Relaxed structures: Fd-3m YNi2(111) on P-6m2 WC(11-20)

2 cells of YNi2(111) on 3 of WC(11-20), with [10-1] along [1-100]; the film is strained by +0.2% and −2.3% in the plane and +0.9% along its normal. The learned potential PET-MAD placed the film on the substrate, for up to three pairs of terminations. DFT then relaxed up to 6 Å on each side of the interface, with the rest of the substrate held and the rest of the film rigid, and the same atoms of each slab alone.

The interface (24 C, 24 Ni, 24 W and 12 Y atoms), relaxed in r2SCAN+rVV10:
84
Lattice="0 5.0315 0 -8.4986 0 0 0 0 38.4" pbc="T T F"
C -7.081 0.961 7.507
C -4.248 0.961 7.507
C -1.415 0.961 7.507
W -5.666 2.423 7.475
W -2.833 2.423 7.475
W 0 2.423 7.475
W -5.665 0.006 8.772
W -2.832 0.006 8.772
W 0.001 0.006 8.772
C -7.083 3.365 8.803
C -4.25 3.365 8.803
C -1.417 3.365 8.803
C -7.084 0.836 10.273
C -4.251 0.836 10.273
C -1.418 0.836 10.273
W -5.666 2.526 10.273
W -2.833 2.526 10.273
W 0 2.526 10.273
W -8.498 0 11.717
W -5.665 0 11.717
W -2.832 0 11.717
C -7.084 3.351 11.722
C -4.252 3.351 11.722
C -1.419 3.351 11.722
C -7.086 0.842 13.165
C -4.251 0.841 13.161
C -1.416 0.843 13.162
W -5.669 2.514 13.178
W -2.834 2.515 13.176
W -0.001 2.516 13.18
W -2.834 0.004 14.6
W -0.003 0.008 14.617
C -7.088 3.346 14.634
C -4.253 3.345 14.627
C -1.417 3.353 14.623
W -5.67 5.03 14.604
C -7.101 0.844 16.078
C -4.249 0.836 16.053
C -1.416 0.871 16.052
W -5.671 2.509 16.112
W -2.837 2.517 16.102
W -0.006 2.522 16.125
C -1.419 3.501 17.377
W -5.664 4.935 17.406
W -2.825 4.993 17.432
C -4.227 3.408 17.542
C -7.111 3.457 17.508
W -0.029 5.005 17.497
Y -5.816 2.153 19.209
Y -1.978 2.304 19.327
Ni -4.187 4.603 19.437
Ni -7.15 4.512 19.494
Ni 0 0.873 21.008
Ni -2.188 4.692 21.101
Ni -0.065 3.443 21.178
Ni -4.265 0.945 21.317
Ni -4.257 3.372 21.388
Ni -6.511 2.235 21.572
Y -6.441 4.732 22.418
Y -2.118 2.141 22.592
Ni -0.741 4.702 23.198
Ni -4.947 2.144 23.371
Y -7.81 2.198 23.841
Y -3.568 4.666 23.779
Ni -5.672 0.914 25.335
Ni -1.423 0.913 25.334
Ni -3.551 2.176 25.334
Ni -5.672 3.429 25.334
Ni -1.423 3.43 25.335
Ni -7.8 4.691 25.334
Y -7.802 2.174 26.86
Y -3.553 4.689 26.86
Ni -2.124 2.174 27.381
Ni -6.374 4.689 27.381
Y -4.948 2.174 27.904
Y -0.699 4.689 27.904
Ni -7.07 0.912 29.426
Ni -2.825 0.914 29.425
Ni -0.699 2.17 29.431
Ni -7.074 3.429 29.425
Ni -2.821 3.428 29.426
Ni -4.948 4.686 29.431
Y -4.951 2.173 30.957
Y -0.702 4.689 30.957

The strained slab of Fd-3m YNi2(111) alone (24 Ni and 12 Y atoms), relaxed in r2SCAN+rVV10:
36
Lattice="0 5.0315 0 -8.4986 0 0 0 0 25.6" pbc="T T F"
Y -5.703 2.184 6.831
Ni -3.963 4.722 7.136
Y -2.13 2.238 7.309
Ni -6.332 4.698 7.917
Ni -0.044 0.929 8.928
Ni -0.042 3.497 8.929
Ni -2.207 4.729 8.872
Ni -4.355 0.983 9.019
Ni -4.354 3.432 9.016
Ni -6.522 2.216 9.19
Y -2.175 2.212 10.433
Y -6.462 4.734 10.463
Ni -0.789 4.73 10.988
Ni -4.994 2.214 11.102
Y -3.581 4.729 11.543
Y -7.872 2.218 11.596
Ni -5.717 0.959 13.108
Ni -1.467 0.958 13.108
Ni -3.595 2.22 13.108
Ni -5.717 3.474 13.108
Ni -1.467 3.474 13.108
Ni -7.844 4.736 13.108
Y -7.847 2.218 14.633
Y -3.597 4.734 14.633
Ni -2.169 2.218 15.155
Ni -6.418 4.734 15.155
Y -4.992 2.218 15.678
Y -0.743 4.734 15.678
Ni -7.115 0.957 17.199
Ni -2.87 0.958 17.198
Ni -0.743 2.215 17.205
Ni -7.119 3.474 17.198
Ni -2.865 3.472 17.199
Ni -4.993 4.731 17.205
Y -4.996 2.218 18.731
Y -0.747 4.734 18.731

The interface (24 C, 24 Ni, 24 W and 12 Y atoms), relaxed in r2SCAN+rVV10:
84
Lattice="0 5.0315 0 -8.4986 0 0 0 0 35.84" pbc="T T F"
C -7.081 0.961 6.704
C -4.248 0.961 6.704
C -1.415 0.961 6.704
W -5.666 2.423 6.672
W -2.833 2.423 6.672
W 0 2.423 6.672
W -5.665 0.006 7.968
W -2.832 0.006 7.968
W 0.001 0.006 7.968
C -7.083 3.365 8
C -4.25 3.365 8
C -1.417 3.365 8
C -7.084 0.836 9.469
C -4.251 0.836 9.469
C -1.418 0.836 9.469
W -5.666 2.526 9.47
W -2.833 2.526 9.47
W 0 2.526 9.47
W -8.498 0 10.914
W -5.665 0 10.914
W -2.832 0 10.914
C -7.084 3.351 10.919
C -4.252 3.351 10.919
C -1.419 3.351 10.919
C -7.079 0.841 12.363
C -4.254 0.842 12.362
C -1.416 0.843 12.359
W -5.667 2.517 12.377
W -2.834 2.514 12.372
W 0 2.516 12.374
W -5.666 0.007 13.807
W -2.834 0.002 13.799
W 0 0.003 13.8
C -4.253 3.349 13.832
C -1.415 3.345 13.824
C -7.083 3.351 13.832
C -1.424 0.841 15.26
C -7.089 0.862 15.26
C -4.24 0.855 15.267
W -5.67 2.532 15.322
W -2.834 2.515 15.295
W -0.002 2.526 15.312
W -2.836 4.935 16.62
W -0.005 5.005 16.629
W -5.665 0.015 16.653
C -7.06 3.451 16.712
C -4.296 3.414 16.754
C -1.408 3.373 16.758
Ni -5.762 2.701 18.041
Y -2.98 2.109 18.383
Y -8.491 2.479 18.603
Ni -1.392 4.734 18.874
Y -6.961 0.19 19.26
Y -4.151 4.516 19.573
Ni -6.279 3.03 20.947
Ni -2.078 3.208 20.926
Ni -2.024 0.695 20.976
Ni -4.168 1.903 21.101
Ni -8.488 4.362 21.13
Ni -6.125 0.546 21.492
Y -8.439 1.879 22.278
Y -4.064 4.348 22.674
Ni -2.696 1.867 23.114
Ni -6.999 4.269 23.201
Y -5.596 1.85 23.722
Y -1.219 4.387 23.675
Ni -7.659 0.555 25.211
Ni -3.411 0.572 25.211
Ni -1.302 1.823 25.212
Ni -7.66 3.088 25.211
Ni -3.409 3.071 25.211
Ni -5.551 4.338 25.212
Y -5.537 1.822 26.754
Y -1.288 4.338 26.754
Ni -8.367 1.822 27.211
Ni -4.118 4.338 27.211
Y -2.688 1.821 28.085
Y -6.937 4.337 28.085
Ni -4.816 0.568 29.176
Ni -0.568 0.557 29.175
Ni -6.934 1.819 29.169
Ni -4.817 3.073 29.175
Ni -0.566 3.084 29.176
Ni -2.685 4.334 29.169

The strained slab of Fd-3m YNi2(111) alone (24 Ni and 12 Y atoms), relaxed in r2SCAN+rVV10:
36
Lattice="0 5.0315 0 -8.4986 0 0 0 0 24" pbc="T T F"
Y -2.807 1.889 6.497
Y -7.062 4.408 6.488
Ni -5.604 1.89 7.329
Ni -1.353 4.407 7.33
Y -8.438 1.893 7.856
Y -4.196 4.405 7.854
Ni -6.31 0.611 9.312
Ni -2.061 0.656 9.31
Ni -4.149 1.891 9.303
Ni -2.061 3.127 9.311
Ni -6.31 3.171 9.312
Ni -8.398 4.407 9.305
Y -8.42 1.891 10.899
Y -4.17 4.408 10.897
Ni -2.746 1.891 11.408
Ni -6.995 4.407 11.409
Y -5.566 1.892 11.898
Y -1.317 4.407 11.898
Ni -7.684 0.625 13.455
Ni -3.436 0.642 13.455
Ni -1.326 1.892 13.455
Ni -3.434 3.141 13.455
Ni -7.685 3.158 13.455
Ni -5.576 4.408 13.455
Y -5.562 1.891 14.998
Y -1.312 4.407 14.998
Ni -8.392 1.892 15.455
Ni -4.142 4.408 15.455
Y -2.713 1.891 16.329
Y -6.962 4.407 16.329
Ni -4.84 0.638 17.42
Ni -0.593 0.626 17.419
Ni -6.959 1.888 17.413
Ni -4.842 3.142 17.419
Ni -0.591 3.154 17.42
Ni -2.71 4.404 17.413

The interface (24 C, 24 Ni, 24 W and 12 Y atoms), relaxed in r2SCAN+rVV10:
84
Lattice="0 5.0315 0 -8.4986 0 0 0 0 38.4" pbc="T T F"
C -7.081 0.961 7.518
C -4.248 0.961 7.518
C -1.415 0.961 7.518
W -5.666 2.423 7.486
W -2.833 2.423 7.486
W 0 2.423 7.486
W -5.665 0.006 8.783
W -2.832 0.006 8.783
W 0.001 0.006 8.783
C -7.083 3.365 8.814
C -4.25 3.365 8.814
C -1.417 3.365 8.814
C -7.084 0.836 10.284
C -4.251 0.836 10.284
C -1.418 0.836 10.284
W -5.666 2.526 10.284
W -2.833 2.526 10.284
W 0 2.526 10.284
W -8.498 0 11.728
W -5.665 0 11.728
W -2.832 0 11.728
C -7.084 3.351 11.733
C -4.252 3.351 11.733
C -1.419 3.351 11.733
C -7.08 0.84 13.172
C -4.251 0.838 13.178
C -1.421 0.84 13.172
W -5.666 2.512 13.187
W -2.836 2.512 13.187
W -0.002 2.513 13.18
W -5.665 0.004 14.63
W -2.839 0.003 14.629
W -0.003 0.004 14.614
C -4.253 3.346 14.642
C -7.08 3.351 14.627
C -1.424 3.351 14.627
C -7.076 0.84 16.074
C -4.254 0.839 16.104
C -1.429 0.839 16.071
W -5.673 2.511 16.119
W -2.835 2.509 16.121
W -0.005 2.509 16.082
C -7.106 3.471 17.407
C -4.251 3.507 17.376
C -1.401 3.458 17.43
W -0.007 4.982 17.422
W -5.684 4.97 17.5
W -2.822 4.967 17.489
Y -4.24 2.061 19.189
Y -8.457 2.526 19.215
Ni -6.377 4.993 20.741
Ni -2.155 4.918 20.768
Ni -0.038 0.938 21.141
Ni -6.364 2.446 21.1
Ni -2.153 2.378 21.082
Ni -4.285 3.806 21.07
Y -4.255 1.148 22.349
Y -0.003 3.623 22.345
Ni -7.044 1.105 23.02
Ni -2.796 3.705 22.994
Y -1.402 1.121 23.548
Y -5.641 3.674 23.538
Ni -5.63 1.144 25.052
Ni -7.752 2.397 25.052
Ni -3.502 2.398 25.053
Ni -1.381 3.66 25.052
Ni -7.752 4.914 25.053
Ni -3.502 4.913 25.052
Y -1.38 1.141 26.603
Y -5.629 3.657 26.603
Ni -4.204 1.142 27.08
Ni -8.454 3.657 27.08
Y -7.025 1.141 27.679
Y -2.776 3.656 27.679
Ni -2.794 1.142 29.126
Ni -4.892 2.383 29.13
Ni -0.643 2.415 29.128
Ni -7.043 3.658 29.126
Ni -4.892 4.931 29.128
Ni -0.642 4.899 29.13
Y -7.006 1.143 30.896
Y -2.756 3.659 30.896
Ni -1.348 1.145 30.97
Ni -5.598 3.661 30.97

The strained slab of Fd-3m YNi2(111) alone (24 Ni and 12 Y atoms), relaxed in r2SCAN+rVV10:
36
Lattice="0 5.0315 0 -8.4986 0 0 0 0 25.6" pbc="T T F"
Y -4.296 1.117 7.036
Y -8.487 3.629 7.028
Ni -0.03 1.115 8.567
Ni -6.39 2.381 8.576
Ni -2.145 2.366 8.564
Ni -4.291 3.631 8.572
Ni -6.391 4.881 8.576
Ni -2.145 4.897 8.564
Y -4.265 1.115 10.081
Y -0.034 3.632 10.072
Ni -7.108 1.115 10.592
Ni -2.851 3.631 10.581
Y -1.418 1.117 11.141
Y -5.674 3.632 11.134
Ni -5.67 1.118 12.664
Ni -7.792 2.372 12.664
Ni -3.542 2.373 12.665
Ni -1.421 3.634 12.664
Ni -7.792 4.888 12.665
Ni -3.542 4.887 12.664
Y -1.42 1.115 14.215
Y -5.67 3.631 14.215
Ni -4.244 1.116 14.692
Ni -8.494 3.632 14.692
Y -7.065 1.115 15.291
Y -2.816 3.631 15.291
Ni -2.834 1.116 16.737
Ni -4.932 2.357 16.741
Ni -0.683 2.389 16.74
Ni -7.083 3.632 16.737
Ni -4.932 4.905 16.74
Ni -0.682 4.873 16.741
Y -7.046 1.117 18.508
Y -2.796 3.633 18.508
Ni -1.389 1.12 18.581
Ni -5.638 3.635 18.581
